Relaxed crystal structures

PbMgSnO3 (Pnma), no spin, relaxed in r2SCAN:
{"group": "Pnma", "cell": {"a": 6.867, "b": 3.467, "c": 17.771}, "sites": [["Mg", "4c", 0.1892, 0.25, 0.1613], ["Pb", "4c", 0.2704, 0.25, 0.5026], ["Sn", "4c", 0.3902, 0.25, 0.8237], ["O", "4c", 0.0508, 0.25, 0.2574], ["O", "4c", 0.071, 0.25, 0.0582], ["O", "4c", 0.1793, 0.25, 0.6442]]}

CaPbSnO3 (Pnma), no spin, relaxed in r2SCAN:
{"group": "Pnma", "cell": {"a": 6.506, "b": 3.645, "c": 19.121}, "sites": [["Ca", "4c", 0.1967, 0.25, 0.1656], ["Pb", "4c", 0.2618, 0.25, 0.5039], ["Sn", "4c", 0.3563, 0.25, 0.8317], ["O", "4c", 0.0513, 0.25, 0.2766], ["O", "4c", 0.0818, 0.25, 0.0513], ["O", "4c", 0.1429, 0.25, 0.6276]]}

SrPb2O3 (Pnma), relaxed in r2SCAN:
{"group": "Pnma", "cell": {"a": 6.727, "b": 3.802, "c": 19.728}, "sites": [["Sr", "4c", 0.2025, 0.25, 0.1672], ["Pb", "4c", 0.2693, 0.25, 0.5053], ["Pb", "4c", 0.3472, 0.25, 0.8401], ["O", "4c", 0.0546, 0.25, 0.2821], ["O", "4c", 0.0827, 0.25, 0.0475], ["O", "4c", 0.1423, 0.25, 0.6192]]}
